Relaxed structures: I4/mcm Mo5Ge3(110) on R-3m Bi(01-15)

3 cells of Mo5Ge3(110) on 3 of Bi(01-15), with [1-1-3] along [31-4-1]; the film is strained by +3.2% and −2.4% in the plane and +0.1% along its normal. The learned potential PET-MAD placed the film on the substrate, for up to three pairs of terminations. DFT then relaxed up to 6 Å on each side of the interface, with the rest of the substrate held and the rest of the film rigid, and the same atoms of each slab alone.

The interface (36 Bi, 36 Ge and 60 Mo atoms), relaxed in r2SCAN+rVV10:
132
Lattice="-6.7855 -7.6662 0 6.7855 -7.6662 0 0 0 38.4" pbc="T T F"
Bi -0.008 -11.8 6.577
Bi -2.27 -4.134 6.577
Bi 2.254 -4.134 6.577
Bi -4.532 -5.984 7.413
Bi -0.009 -5.984 7.413
Bi 4.515 -5.984 7.413
Bi -2.272 -8.577 8.52
Bi 2.252 -8.577 8.52
Bi -0.01 -0.91 8.52
Bi -0.01 -10.453 9.292
Bi -2.272 -2.787 9.292
Bi 2.252 -2.787 9.292
Bi -4.531 -5.299 10.472
Bi -0.007 -5.299 10.472
Bi 4.517 -5.299 10.472
Bi -0.006 -14.883 11.24
Bi -2.268 -7.217 11.24
Bi 2.256 -7.217 11.24
Bi -4.534 -9.59 12.601
Bi 4.522 -9.582 12.606
Bi -0.008 -9.535 12.933
Bi -2.283 -11.459 13.427
Bi 2.269 -11.457 13.421
Bi -0.007 -3.883 13.41
Bi -0.002 -13.788 14.094
Bi 2.136 -6.257 14.691
Bi -2.164 -6.243 14.715
Bi -4.666 -7.969 15.197
Bi 4.65 -7.964 15.205
Bi -0.012 -8.108 16.018
Bi -0.035 -2.788 16.554
Bi -0.065 -12.4 16.828
Bi -3.332 -5.116 17.526
Bi 3.246 -5.12 17.523
Bi -3.315 -9.558 17.613
Bi 3.248 -9.561 17.605
Ge -0.035 -5.821 18.95
Ge -0.036 -0.776 18.869
Ge -0.034 -10.666 18.959
Mo -1.389 -3.373 18.998
Mo 1.319 -3.369 18.998
Mo -1.334 -13.72 19.131
Mo 1.244 -13.707 19.127
Mo -1.294 -8.262 19.145
Mo 1.222 -8.262 19.137
Mo -4.49 -8.431 20.044
Mo 4.414 -8.437 20.043
Mo -2.35 -11.049 20.052
Mo 2.278 -11.048 20.052
Mo -2.375 -5.871 20.12
Mo 2.305 -5.875 20.124
Mo -0.037 -12.242 21.279
Mo -0.038 -2.02 21.308
Mo -0.038 -14.882 21.42
Mo -0.038 -9.705 21.43
Ge -2.333 -8.444 21.415
Ge 2.256 -8.446 21.413
Mo -0.039 -7.104 21.441
Ge -4.543 -5.9 21.431
Ge 4.47 -5.896 21.437
Mo -0.035 -4.623 21.4
Ge -2.317 -3.321 21.363
Ge 2.245 -3.319 21.361
Mo -2.412 -11.001 22.743
Mo 2.338 -11.005 22.742
Mo -4.461 -8.445 22.775
Mo 4.385 -8.44 22.774
Mo -2.403 -5.887 22.785
Mo 2.328 -5.895 22.785
Ge -0.037 -11.046 23.699
Ge -0.037 -5.856 23.744
Ge -0.038 -0.82 23.719
Mo -1.353 -13.537 23.807
Mo 1.28 -13.535 23.803
Mo -1.355 -8.451 23.805
Mo 1.282 -8.451 23.805
Mo -1.362 -3.319 23.774
Mo 1.29 -3.318 23.772
Ge -3.432 -9.716 24.88
Ge 3.357 -9.716 24.865
Ge -3.429 -7.16 24.865
Ge 3.354 -7.16 24.88
Ge -3.432 -4.605 24.88
Ge 3.357 -4.605 24.865
Mo -1.355 -10.997 25.944
Mo 1.282 -10.993 25.942
Mo -5.504 -8.437 25.942
Mo 5.43 -8.441 25.944
Mo -1.355 -5.886 25.944
Mo 1.282 -5.882 25.942
Ge -0.034 -13.55 26.01
Ge -0.034 -8.439 26.01
Ge -0.034 -3.328 26.01
Mo -2.4 -8.437 26.96
Mo 2.329 -8.443 26.963
Mo -4.456 -5.888 26.963
Mo 4.386 -5.881 26.96
Mo -2.4 -3.326 26.96
Mo 2.329 -3.332 26.963
Ge -2.322 -10.995 28.331
Ge 2.255 -10.994 28.329
Ge -4.531 -8.439 28.329
Ge 4.463 -8.44 28.331
Ge -2.322 -5.884 28.331
Ge 2.255 -5.883 28.329
Mo -0.035 -14.799 28.354
Mo -0.034 -12.296 28.353
Mo -0.035 -9.688 28.354
Mo -0.034 -7.185 28.353
Mo -0.035 -4.577 28.354
Mo -0.034 -2.075 28.353
Mo -2.357 -8.44 29.677
Mo 2.288 -8.44 29.68
Mo -4.497 -5.884 29.68
Mo 4.429 -5.885 29.677
Mo -2.357 -3.33 29.677
Mo 2.288 -3.329 29.68
Mo -1.395 -10.997 30.681
Mo 1.333 -11.002 30.681
Mo -5.453 -8.447 30.681
Mo 5.39 -8.441 30.681
Mo -1.395 -5.886 30.681
Mo 1.333 -5.891 30.681
Ge -0.033 -13.551 30.83
Ge -0.033 -8.44 30.83
Ge -0.033 -3.329 30.83
Ge -3.42 -9.716 31.786
Ge 3.356 -9.716 31.783
Ge -3.429 -7.161 31.783
Ge 3.365 -7.161 31.786
Ge -3.42 -4.605 31.786
Ge 3.356 -4.605 31.783

The strained slab of I4/mcm Mo5Ge3(110) alone (36 Ge and 60 Mo atoms), relaxed in r2SCAN+rVV10:
96
Lattice="-6.7855 -7.6662 0 6.7855 -7.6662 0 0 0 25.92" pbc="T T F"
Ge -0.039 -11.014 6.353
Ge -0.039 -5.903 6.353
Ge -0.039 -0.792 6.353
Mo -1.222 -13.57 6.761
Mo 1.142 -13.569 6.761
Mo -1.222 -8.459 6.761
Mo 1.142 -8.458 6.761
Mo -1.222 -3.348 6.761
Mo 1.142 -3.347 6.761
Mo -2.32 -11.012 7.744
Mo 2.242 -11.015 7.744
Mo -4.543 -8.46 7.744
Mo 4.466 -8.457 7.744
Mo -2.32 -5.902 7.744
Mo 2.242 -5.904 7.744
Mo -0.039 -14.88 8.953
Mo -0.039 -12.259 8.954
Mo -0.039 -9.769 8.953
Ge -2.333 -8.457 8.991
Ge 2.256 -8.46 8.99
Mo -0.039 -7.148 8.954
Ge -4.529 -5.904 8.99
Ge 4.452 -5.901 8.991
Mo -0.039 -4.658 8.953
Ge -2.333 -3.346 8.991
Ge 2.256 -3.349 8.99
Mo -0.039 -2.037 8.954
Mo -2.411 -11.01 10.366
Mo 2.333 -11.016 10.365
Mo -4.453 -8.461 10.365
Mo 4.374 -8.455 10.366
Mo -2.411 -5.9 10.366
Mo 2.333 -5.906 10.365
Ge -0.039 -11.014 11.307
Ge -0.039 -5.903 11.307
Ge -0.039 -0.792 11.307
Mo -1.364 -13.571 11.377
Mo 1.286 -13.569 11.376
Mo -1.364 -8.46 11.377
Mo 1.286 -8.458 11.376
Mo -1.364 -3.349 11.377
Mo 1.286 -3.347 11.376
Ge -3.434 -9.736 12.479
Ge 3.355 -9.736 12.463
Ge -3.431 -7.18 12.463
Ge 3.351 -7.18 12.479
Ge -3.434 -4.625 12.479
Ge 3.355 -4.625 12.463
Mo -1.358 -11.016 13.543
Mo 1.28 -11.012 13.541
Mo -5.506 -8.457 13.541
Mo 5.428 -8.461 13.543
Mo -1.358 -5.905 13.543
Mo 1.28 -5.902 13.541
Ge -0.036 -13.57 13.609
Ge -0.036 -8.459 13.609
Ge -0.036 -3.348 13.609
Mo -2.402 -8.456 14.559
Mo 2.327 -8.463 14.562
Mo -4.459 -5.908 14.562
Mo 4.384 -5.901 14.559
Mo 2.327 -3.352 14.562
Mo -2.402 -3.346 14.559
Ge -2.325 -11.015 15.93
Ge 2.253 -11.014 15.929
Ge -4.533 -8.458 15.929
Ge 4.461 -8.459 15.93
Ge -2.325 -5.904 15.93
Ge 2.253 -5.903 15.929
Mo -0.038 -14.819 15.953
Mo -0.036 -12.316 15.951
Mo -0.038 -9.708 15.953
Mo -0.036 -7.205 15.951
Mo -0.038 -4.597 15.953
Mo -0.036 -2.094 15.951
Mo -2.359 -8.46 17.276
Mo 2.286 -8.46 17.279
Mo -4.499 -5.904 17.279
Mo 4.427 -5.905 17.276
Mo -2.359 -3.349 17.276
Mo 2.286 -3.349 17.279
Mo -1.398 -11.016 18.28
Mo 1.331 -11.022 18.28
Mo -5.455 -8.467 18.28
Mo 5.388 -8.461 18.28
Mo -1.398 -5.906 18.28
Mo 1.331 -5.911 18.28
Ge -0.035 -13.57 18.429
Ge -0.035 -8.46 18.429
Ge -0.035 -3.349 18.429
Ge -3.423 -9.736 19.385
Ge 3.354 -9.736 19.382
Ge -3.431 -7.181 19.382
Ge 3.363 -7.18 19.385
Ge -3.423 -4.625 19.385
Ge 3.354 -4.625 19.382

The interface (36 Bi, 36 Ge and 60 Mo atoms), relaxed in r2SCAN+rVV10:
132
Lattice="-6.7855 -7.6662 0 6.7855 -7.6662 0 0 0 40.32" pbc="T T F"
Bi -0.008 -11.8 7.391
Bi -2.27 -4.134 7.391
Bi 2.254 -4.134 7.391
Bi -4.532 -5.984 8.227
Bi -0.009 -5.984 8.227
Bi 4.515 -5.984 8.227
Bi -2.272 -8.577 9.335
Bi 2.252 -8.577 9.335
Bi -0.01 -0.91 9.335
Bi -0.01 -10.453 10.106
Bi -2.272 -2.787 10.106
Bi 2.252 -2.787 10.106
Bi -4.531 -5.299 11.287
Bi -0.007 -5.299 11.287
Bi 4.517 -5.299 11.287
Bi -0.006 -14.883 12.055
Bi -2.268 -7.217 12.055
Bi 2.256 -7.217 12.055
Bi 4.521 -9.625 13.347
Bi 0.043 -9.567 13.387
Bi -4.432 -9.481 13.626
Bi 2.275 -11.483 14.186
Bi -2.199 -11.456 14.258
Bi 0.063 -3.663 14.468
Bi 2.323 -6.057 15.049
Bi -2.217 -6.183 15.061
Bi 0.061 -14.015 15.238
Bi 4.359 -8.118 15.998
Bi 0.109 -7.939 15.985
Bi -4.367 -7.983 16.319
Bi -0.145 -2.42 17.465
Bi -1.569 -10.063 17.902
Bi -1.345 -13.389 17.951
Bi -1.686 -5.03 18.028
Bi 1.943 -10.722 18.511
Bi 1.982 -5.372 18.617
Ge 1.932 -8.036 19.34
Ge -4.844 -5.742 19.355
Ge 1.944 -2.599 19.365
Ge 5.344 -9.254 20.248
Ge -1.45 -6.942 20.264
Ge -1.452 -11.825 20.403
Mo -0.075 -9.383 20.374
Mo 3.992 -6.734 20.402
Mo -0.101 -4.185 20.401
Mo -2.871 -4.099 20.442
Mo -0.168 -14.426 20.465
Mo -2.748 -9.307 20.459
Mo 2.995 -9.376 21.338
Mo 0.877 -6.639 21.345
Mo 0.942 -11.791 21.364
Mo -3.786 -6.827 21.433
Mo 2.947 -4.244 21.382
Mo 0.873 -1.556 21.448
Mo -1.452 -13.122 22.738
Ge 0.833 -9.269 22.733
Mo 5.327 -8.06 22.736
Ge 3.044 -6.781 22.738
Mo -1.443 -5.502 22.659
Mo -1.475 -2.885 22.714
Ge 0.832 -14.38 22.77
Mo -1.458 -10.585 22.757
Ge -3.734 -9.306 22.771
Mo -1.433 -7.992 22.756
Ge -3.736 -4.23 22.783
Ge 0.81 -4.139 22.755
Mo 0.903 -11.85 24.101
Mo 2.958 -9.296 24.097
Mo -3.814 -6.743 24.121
Mo 0.917 -6.736 24.102
Mo 2.971 -4.198 24.077
Mo 0.915 -1.636 24.127
Mo -0.132 -14.412 25.144
Ge -1.451 -11.855 25.077
Mo -2.769 -9.301 25.145
Mo -0.132 -9.301 25.144
Ge 5.334 -9.299 25.077
Ge -1.451 -6.744 25.077
Mo 4.017 -6.746 25.145
Mo -2.769 -4.19 25.145
Mo -0.132 -4.19 25.144
Ge 1.938 -13.129 26.223
Ge 1.941 -10.574 26.207
Ge -4.844 -8.019 26.207
Ge 1.938 -8.019 26.223
Ge 1.941 -5.463 26.207
Ge 1.938 -2.908 26.223
Mo -2.771 -11.855 27.286
Mo -0.134 -11.851 27.284
Mo 4.015 -9.299 27.286
Mo -2.771 -6.744 27.286
Mo -0.134 -6.74 27.284
Mo -0.134 -1.629 27.284
Ge -1.45 -9.297 27.352
Ge 5.336 -6.742 27.352
Ge -1.45 -4.187 27.352
Mo 2.975 -11.862 28.313
Mo -3.81 -9.306 28.313
Mo 0.909 -9.293 28.314
Mo 2.975 -6.751 28.313
Mo -5.876 -6.737 28.314
Mo 0.909 -4.182 28.314
Ge 0.842 -11.798 29.645
Ge 3.041 -9.353 29.646
Ge -3.744 -6.798 29.646
Ge 0.842 -6.687 29.645
Ge 3.041 -4.243 29.646
Ge 0.842 -1.576 29.645
Mo -1.464 -13.163 29.713
Mo -1.441 -10.537 29.715
Mo -1.464 -8.052 29.713
Mo 5.344 -7.982 29.715
Mo -1.441 -5.426 29.715
Mo -1.464 -2.941 29.713
Mo 0.903 -14.252 31.059
Mo -3.804 -9.456 31.057
Mo 0.903 -9.142 31.059
Mo 2.982 -6.9 31.057
Mo -3.804 -4.345 31.057
Mo 0.903 -4.031 31.059
Mo -2.783 -11.857 31.95
Mo 4.003 -9.302 31.95
Mo -2.783 -6.746 31.95
Mo -0.1 -11.859 31.954
Mo -0.1 -6.748 31.954
Mo -0.1 -1.637 31.954
Ge -1.449 -9.303 32.203
Ge 5.337 -6.747 32.203
Ge -1.449 -4.192 32.203
Ge 1.946 -10.573 32.938
Ge -4.839 -8.017 32.938
Ge 1.946 -5.462 32.938

The strained slab of I4/mcm Mo5Ge3(110) alone (36 Ge and 60 Mo atoms), relaxed in r2SCAN+rVV10:
96
Lattice="-6.7855 -7.6662 0 6.7855 -7.6662 0 0 0 26.88" pbc="T T F"
Ge 1.961 -8.007 6.715
Ge -4.824 -5.452 6.715
Ge 1.961 -2.897 6.714
Ge -1.431 -11.842 7.433
Ge -1.432 -6.731 7.433
Ge -1.431 -1.62 7.433
Mo -0.094 -14.388 7.725
Mo -2.768 -9.296 7.726
Mo -0.094 -9.277 7.725
Mo 4.018 -6.74 7.726
Mo -2.768 -4.185 7.726
Mo -0.094 -4.166 7.725
Mo 0.938 -11.682 8.615
Mo 2.984 -9.445 8.615
Mo -3.801 -6.889 8.616
Mo 0.938 -6.571 8.615
Mo 2.984 -4.334 8.616
Mo 0.938 -1.461 8.615
Mo -1.409 -13.079 9.935
Mo -1.456 -10.602 9.935
Mo -1.408 -7.968 9.935
Mo 5.33 -8.046 9.935
Mo -1.456 -5.491 9.935
Mo -1.409 -2.857 9.935
Ge 0.845 -14.366 10.01
Ge -3.709 -9.315 10.011
Ge 0.845 -9.256 10.01
Ge 3.076 -6.76 10.011
Ge -3.709 -4.204 10.011
Ge 0.845 -4.145 10.01
Mo 0.925 -11.825 11.316
Mo 2.997 -9.302 11.317
Mo -3.789 -6.746 11.317
Mo 0.925 -6.714 11.316
Mo 2.997 -4.191 11.317
Mo 0.925 -1.603 11.316
Ge -1.432 -11.841 12.304
Ge -1.432 -6.73 12.304
Ge -1.432 -1.619 12.304
Mo -0.113 -14.398 12.37
Mo -2.75 -9.287 12.371
Mo -0.113 -9.287 12.37
Mo 4.036 -6.732 12.371
Mo -2.75 -4.176 12.371
Mo -0.113 -4.176 12.37
Ge 1.957 -13.116 13.449
Ge 1.96 -10.56 13.433
Ge -4.825 -8.005 13.433
Ge 1.957 -8.005 13.449
Ge 1.96 -5.449 13.433
Ge 1.957 -2.894 13.449
Mo -2.752 -11.841 14.512
Mo -0.115 -11.837 14.511
Mo 4.034 -9.285 14.512
Mo -2.752 -6.73 14.512
Mo -0.115 -6.726 14.511
Mo -0.115 -1.615 14.511
Ge -1.431 -9.284 14.579
Ge 5.355 -6.728 14.579
Ge -1.431 -4.173 14.579
Mo 2.994 -11.848 15.54
Mo -3.791 -9.292 15.54
Mo 0.928 -9.279 15.54
Mo -5.857 -6.723 15.54
Mo 2.994 -6.737 15.54
Mo 0.928 -4.168 15.54
Mo -1.445 -13.149 16.939
Ge 0.861 -11.784 16.871
Mo -1.422 -10.523 16.941
Ge 3.06 -9.339 16.872
Mo -1.445 -8.038 16.939
Mo 5.363 -7.968 16.941
Ge -3.725 -6.784 16.872
Ge 0.861 -6.673 16.871
Mo -1.422 -5.412 16.941
Ge 3.06 -4.229 16.872
Mo -1.445 -2.928 16.939
Ge 0.861 -1.562 16.871
Mo 0.922 -14.238 18.285
Mo -3.785 -9.442 18.284
Mo 0.922 -9.128 18.285
Mo 3.001 -6.886 18.284
Mo -3.785 -4.331 18.284
Mo 0.922 -4.017 18.285
Mo -2.764 -11.843 19.176
Mo -0.081 -11.845 19.18
Mo 4.022 -9.288 19.176
Mo -2.764 -6.732 19.176
Mo -0.081 -6.734 19.18
Mo -0.081 -1.624 19.18
Ge -1.43 -9.289 19.429
Ge 5.356 -6.733 19.429
Ge -1.43 -4.178 19.429
Ge 1.965 -10.559 20.164
Ge -4.82 -8.003 20.164
Ge 1.965 -5.448 20.164

The interface (36 Bi, 36 Ge and 60 Mo atoms), relaxed in r2SCAN+rVV10:
132
Lattice="-6.7855 -7.6662 0 6.7855 -7.6662 0 0 0 38.4" pbc="T T F"
Bi -0.008 -11.8 6.539
Bi -2.27 -4.134 6.539
Bi 2.254 -4.134 6.539
Bi -4.532 -5.984 7.375
Bi -0.009 -5.984 7.375
Bi 4.515 -5.984 7.375
Bi -2.272 -8.577 8.482
Bi 2.252 -8.577 8.482
Bi -0.01 -0.91 8.482
Bi -0.01 -10.453 9.254
Bi -2.272 -2.787 9.254
Bi 2.252 -2.787 9.254
Bi -4.531 -5.299 10.435
Bi -0.007 -5.299 10.435
Bi 4.517 -5.299 10.435
Bi -0.006 -14.883 11.202
Bi -2.268 -7.217 11.202
Bi 2.256 -7.217 11.202
Bi -4.547 -9.571 12.637
Bi -0.04 -9.569 12.622
Bi 4.397 -9.484 12.667
Bi -2.281 -11.491 13.33
Bi 2.226 -11.475 13.351
Bi -0.088 -3.739 13.453
Bi 2.115 -6.153 14.226
Bi -2.394 -6.34 14.367
Bi -0.095 -14.002 14.623
Bi -0.03 -8.002 15.274
Bi -4.568 -8.248 15.41
Bi 4.264 -7.997 15.46
Bi -0.375 -2.662 16.342
Bi -3.057 -4.203 16.444
Bi -2.986 -11.778 16.695
Bi 0.988 -13.502 17.622
Bi 0.975 -5.094 17.584
Bi 1.003 -10.029 17.654
Ge 4.467 -7.955 18.882
Ge -2.343 -7.917 18.921
Ge -2.348 -10.442 19.049
Ge -2.296 -5.384 18.99
Ge 4.489 -5.392 19.091
Ge -2.271 -2.814 19.064
Ge 1.054 -1.546 20
Mo -0.291 -14.386 20.07
Ge 1.064 -11.783 20.058
Mo -0.291 -9.208 20.083
Mo 2.42 -9.213 20.064
Ge 1.059 -6.783 20.062
Mo -4.382 -6.694 20.095
Mo -0.241 -4.074 20.146
Mo 2.342 -4.061 20.153
Mo -1.273 -11.747 21.142
Mo -3.402 -9.191 21.123
Mo -1.284 -6.707 21.121
Mo 3.4 -6.726 21.1
Mo -3.383 -4.126 21.126
Mo -1.27 -1.526 21.149
Mo 1.059 -10.524 22.45
Mo 1.061 -5.427 22.437
Mo 1.056 -13.047 22.451
Ge -1.221 -9.212 22.468
Ge 3.331 -9.227 22.466
Mo -5.728 -7.988 22.458
Mo 1.062 -7.933 22.492
Ge -3.451 -6.685 22.47
Ge 5.568 -6.669 22.46
Ge -1.22 -4.125 22.486
Ge 3.34 -4.139 22.483
Mo 1.063 -2.815 22.457
Mo -1.313 -11.779 23.847
Mo -3.351 -9.235 23.848
Mo -1.314 -6.676 23.839
Mo 3.43 -6.681 23.838
Mo -3.364 -4.124 23.841
Mo -1.32 -1.556 23.849
Ge 1.055 -11.787 24.801
Ge 1.055 -6.676 24.801
Ge 1.055 -1.565 24.801
Mo -0.263 -14.344 24.869
Mo -0.263 -9.233 24.869
Mo 2.375 -9.233 24.868
Mo -4.411 -6.678 24.868
Mo -0.263 -4.122 24.869
Mo 2.375 -4.122 24.868
Ge -2.341 -10.506 25.947
Ge -2.338 -7.951 25.931
Ge 4.444 -7.95 25.947
Ge -2.341 -5.395 25.947
Ge 4.447 -5.395 25.931
Ge -2.338 -2.84 25.931
Mo -0.263 -11.784 27.02
Mo 2.371 -11.783 27.018
Mo -4.415 -9.227 27.018
Mo -0.263 -6.673 27.02
Mo 2.371 -6.672 27.018
Mo -0.263 -1.563 27.02
Ge 1.055 -9.226 27.056
Ge -5.73 -6.67 27.056
Ge 1.055 -4.115 27.056
Mo -1.297 -9.226 28.058
Mo 3.408 -9.234 28.061
Mo -3.378 -6.678 28.061
Mo 5.488 -6.67 28.058
Mo -1.297 -4.115 28.058
Mo 3.408 -4.123 28.061
Mo 1.053 -13.087 29.418
Ge -1.238 -11.779 29.393
Mo 1.053 -10.475 29.418
Ge -3.437 -9.232 29.39
Mo 1.053 -7.976 29.418
Mo -5.732 -7.919 29.418
Ge -1.238 -6.668 29.393
Ge 3.348 -6.677 29.39
Mo 1.053 -5.364 29.418
Ge -3.437 -4.122 29.39
Mo 1.053 -2.865 29.418
Ge -1.238 -1.557 29.393
Mo -1.245 -9.226 30.693
Mo 3.356 -9.236 30.695
Mo -3.43 -6.681 30.695
Mo 5.54 -6.67 30.693
Mo -1.245 -4.115 30.693
Mo 3.356 -4.126 30.695
Mo -0.107 -11.787 31.615
Mo 2.22 -11.789 31.612
Mo -4.566 -9.234 31.612
Mo -0.107 -6.676 31.615
Mo 2.22 -6.678 31.612
Mo -0.107 -1.565 31.615
Ge 1.058 -9.233 31.873
Ge -5.727 -6.678 31.873
Ge 1.058 -4.122 31.873

The strained slab of I4/mcm Mo5Ge3(110) alone (36 Ge and 60 Mo atoms), relaxed in r2SCAN+rVV10:
96
Lattice="-6.7855 -7.6662 0 6.7855 -7.6662 0 0 0 25.92" pbc="T T F"
Ge -2.37 -10.505 6.585
Ge -2.37 -7.949 6.586
Ge 4.415 -7.949 6.585
Ge -2.37 -5.394 6.585
Ge 4.416 -5.394 6.586
Ge -2.37 -2.838 6.586
Ge 1.023 -11.783 7.456
Ge 1.023 -6.672 7.456
Ge 1.023 -1.561 7.456
Mo -0.296 -14.338 7.642
Mo -0.296 -9.227 7.642
Mo 2.341 -9.226 7.642
Mo -4.445 -6.671 7.642
Mo -0.296 -4.117 7.642
Mo 2.341 -4.115 7.642
Mo -1.3 -11.781 8.68
Mo -3.44 -9.227 8.68
Mo -1.3 -6.671 8.68
Mo 3.345 -6.672 8.68
Mo -3.44 -4.117 8.68
Mo -1.3 -1.56 8.68
Mo 1.022 -13.015 9.955
Mo 1.023 -10.549 9.955
Ge -1.242 -9.226 9.987
Ge 3.287 -9.227 9.986
Mo -5.763 -7.994 9.955
Mo 1.022 -7.904 9.955
Ge -3.498 -6.672 9.986
Ge 5.543 -6.67 9.986
Mo 1.023 -5.439 9.955
Ge -1.242 -4.115 9.987
Ge 3.287 -4.116 9.986
Mo 1.022 -2.793 9.955
Mo -3.389 -9.229 11.349
Mo 3.396 -6.674 11.349
Mo -3.389 -4.119 11.349
Mo -1.352 -11.779 11.351
Mo -1.352 -6.668 11.351
Mo -1.352 -1.557 11.351
Ge 1.022 -11.783 12.312
Ge 1.022 -6.672 12.312
Ge 1.022 -1.561 12.312
Mo -0.296 -14.34 12.38
Mo -0.296 -9.229 12.38
Mo 2.341 -9.229 12.379
Mo -4.444 -6.674 12.379
Mo -0.296 -4.118 12.38
Mo 2.341 -4.118 12.379
Ge -2.371 -7.947 13.442
Ge 4.414 -5.391 13.442
Ge -2.371 -2.836 13.442
Ge -2.374 -10.502 13.458
Ge 4.411 -7.947 13.458
Ge -2.374 -5.391 13.458
Mo -0.296 -11.78 14.531
Mo 2.338 -11.779 14.529
Mo -4.448 -9.223 14.529
Mo -0.296 -6.669 14.531
Mo 2.338 -6.668 14.529
Mo -0.296 -1.559 14.531
Ge 1.022 -9.222 14.567
Ge -5.763 -6.666 14.567
Ge 1.022 -4.111 14.567
Mo -1.33 -9.222 15.569
Mo 3.375 -9.23 15.572
Mo -3.411 -6.675 15.572
Mo 5.455 -6.666 15.569
Mo -1.33 -4.111 15.569
Mo 3.375 -4.119 15.572
Mo 1.02 -13.083 16.929
Ge -1.271 -11.775 16.904
Mo 1.02 -10.471 16.929
Ge -3.47 -9.229 16.901
Mo 1.02 -7.972 16.929
Mo -5.765 -7.915 16.929
Ge -1.271 -6.664 16.904
Ge 3.315 -6.673 16.901
Mo 1.02 -5.36 16.929
Ge -3.47 -4.118 16.901
Mo 1.02 -2.861 16.929
Ge -1.271 -1.553 16.904
Mo -1.278 -9.222 18.204
Mo 3.323 -9.232 18.206
Mo -3.463 -6.677 18.206
Mo 5.507 -6.666 18.204
Mo -1.278 -4.111 18.204
Mo 3.323 -4.122 18.206
Mo -0.14 -11.783 19.126
Mo 2.187 -11.785 19.123
Mo -4.599 -9.23 19.123
Mo -0.14 -6.672 19.126
Mo 2.187 -6.674 19.123
Mo -0.14 -1.561 19.126
Ge 1.025 -9.229 19.384
Ge -5.76 -6.674 19.384
Ge 1.025 -4.118 19.384
